Relaxed structures from a DFT study of Mn on Ga's site in GaN (P63mc)

They can include metastable forms, forms that only their symmetry keeps from distorting, and reference structures, such as a clean host or a free molecule. Many lattices were held, and may come from another functional. Learned potentials proposed many of the starting structures, and made any amorphous part.

A supercell with the defect (77 Ga, 1 Mn and 78 N atoms, charge +2, net moment 2 μB), relaxed in HSE06:
156
Lattice="11.1438 -2.7574 5.1846 -1.592 -8.2721 10.3692 6.3679 -5.5148 -10.3692" pbc="T T T"
N 7.959 -6.438 -8.416
Ga 6.369 -7.367 -7.763
N 6.371 -7.355 -5.818
N 9.559 -7.35 -5.823
N 12.763 -7.351 -5.823
N 4.786 -4.59 -5.85
Ga 6.369 -9.195 -5.187
Ga 4.779 -6.435 -5.188
Ga 7.963 -6.435 -5.187
Ga 11.147 -6.432 -5.182
N 6.362 -9.197 -3.216
N 9.551 -9.19 -3.231
N 12.737 -9.19 -3.228
N 15.923 -9.196 -3.229
N 4.776 -6.431 -3.235
N 7.957 -6.434 -3.235
N 11.145 -6.433 -3.231
N 3.186 -3.675 -3.234
N 6.367 -3.676 -3.237
Ga 4.775 -10.125 -2.648
Ga 7.967 -10.106 -2.598
Ga 11.142 -10.111 -2.593
Ga 14.316 -10.119 -2.586
Ga 9.551 -7.351 -2.596
Ga 12.723 -7.358 -2.586
Ga 15.879 -7.377 -2.599
Ga 6.365 -7.349 -2.6
Ga 4.776 -4.594 -2.594
Ga 7.957 -4.596 -2.592
N 6.256 -12.805 -0.596
N 4.775 -10.239 -0.595
N 7.962 -10.108 -0.641
N 11.143 -10.111 -0.639
N 14.33 -10.11 -0.635
N 3.199 -7.376 -0.64
N 6.354 -7.374 -0.641
N 9.55 -7.352 -0.641
N 12.738 -7.354 -0.637
N 4.773 -4.595 -0.64
N 7.953 -4.601 -0.637
N 11.142 -4.595 -0.633
N 3.171 -1.818 -0.64
Mn 4.775 -11.949 -0.01
Ga 7.987 -11.912 0.021
Ga 11.139 -11.946 -0.003
Ga 14.323 -11.949 -0.005
Ga 6.413 -9.183 0.021
Ga 9.567 -9.181 0.001
Ga 12.736 -9.192 0.001
Ga 4.776 -6.432 0.005
Ga 7.96 -6.436 -0.001
Ga 11.144 -6.434 -0.001
Ga 14.327 -6.433 -0.002
Ga 3.183 -3.678 0
Ga 6.365 -3.677 0
Ga 9.547 -3.681 -0.006
Ga 1.577 -0.963 0.021
N 4.777 -11.949 1.803
N 9.555 -14.706 1.957
N 14.332 -11.955 1.967
N 7.962 -11.944 1.953
N 11.142 -11.949 1.951
N 3.179 -9.191 1.955
N 6.373 -9.19 1.953
N 9.552 -9.191 1.953
N 12.738 -9.195 1.955
N 1.594 -6.435 1.952
N 4.776 -6.434 1.955
N 7.961 -6.432 1.954
N 11.145 -6.435 1.954
N 3.183 -3.676 1.953
N 6.368 -3.676 1.955
N 9.554 -3.67 1.968
Ga 6.409 -12.892 2.584
Ga 9.563 -12.872 2.596
Ga 12.729 -12.864 2.586
Ga 4.776 -10.062 2.584
Ga 7.971 -10.103 2.606
Ga 11.145 -10.108 2.592
Ga 14.331 -10.107 2.586
Ga 9.553 -7.352 2.592
Ga 12.738 -7.356 2.588
Ga 3.183 -7.339 2.599
Ga 6.37 -7.338 2.597
Ga 1.593 -4.598 2.594
Ga 4.776 -4.594 2.593
Ga 7.956 -4.594 2.588
Ga 11.144 -4.605 2.587
Ga 3.196 -1.848 2.597
Ga 6.369 -1.843 2.59
N 6.358 -12.863 4.518
N 9.55 -12.868 4.545
N 12.732 -12.865 4.544
N 4.777 -10.12 4.518
N 7.961 -10.11 4.548
N 11.146 -10.109 4.546
N 3.186 -7.353 4.55
N 9.552 -7.351 4.546
N 12.743 -7.358 4.543
N 6.37 -7.347 4.546
N 4.782 -4.591 4.547
N 7.975 -4.573 4.546
N 11.146 -4.601 4.545
N 14.439 -15.562 4.589
N 1.59 -10.11 4.552
N 1.594 -4.596 4.552
Ga 12.708 -14.669 5.208
Ga 4.777 -11.947 5.187
Ga 7.958 -11.947 5.183
Ga 11.128 -11.938 5.188
Ga 14.282 -11.941 5.207
Ga 3.184 -9.191 5.182
Ga 6.371 -9.188 5.182
Ga 9.553 -9.189 5.188
Ga 12.738 -9.194 5.184
Ga 11.147 -6.454 5.186
Ga 1.594 -6.434 5.181
Ga 4.778 -6.43 5.188
Ga 7.963 -6.433 5.186
Ga 3.188 -3.676 5.185
Ga 6.369 -3.676 5.191
Ga 9.57 -3.721 5.208
N 12.734 -14.702 7.139
N 7.955 -11.953 7.133
N 11.143 -11.95 7.139
N 3.186 -9.193 7.134
N 6.362 -9.192 7.133
N 9.55 -9.193 7.142
N 4.772 -6.434 7.142
N 7.958 -6.433 7.138
N 11.145 -6.435 7.139
N 1.583 -6.436 7.153
Ga -0.012 -7.347 7.722
Ga 9.547 -12.867 7.778
Ga 12.724 -12.862 7.792
Ga 1.597 -10.111 7.77
Ga 4.776 -10.111 7.777
Ga 7.954 -10.114 7.768
Ga 11.144 -10.11 7.774
Ga 3.185 -7.358 7.771
Ga 6.364 -7.355 7.774
Ga 9.549 -7.353 7.774
N 4.769 -10.108 9.733
N 7.951 -10.115 9.728
N 11.147 -10.112 9.732
N 3.155 -7.354 9.73
N 6.36 -7.354 9.735
N 9.55 -7.35 9.732
Ga 9.549 -9.193 10.33
Ga 11.14 -11.949 10.367
Ga 3.183 -9.192 10.374
Ga 6.363 -9.192 10.363
N 11.142 -11.942 12.338
N 6.375 -9.193 12.337
N 9.551 -9.193 12.298
Ga 7.971 -10.105 12.907
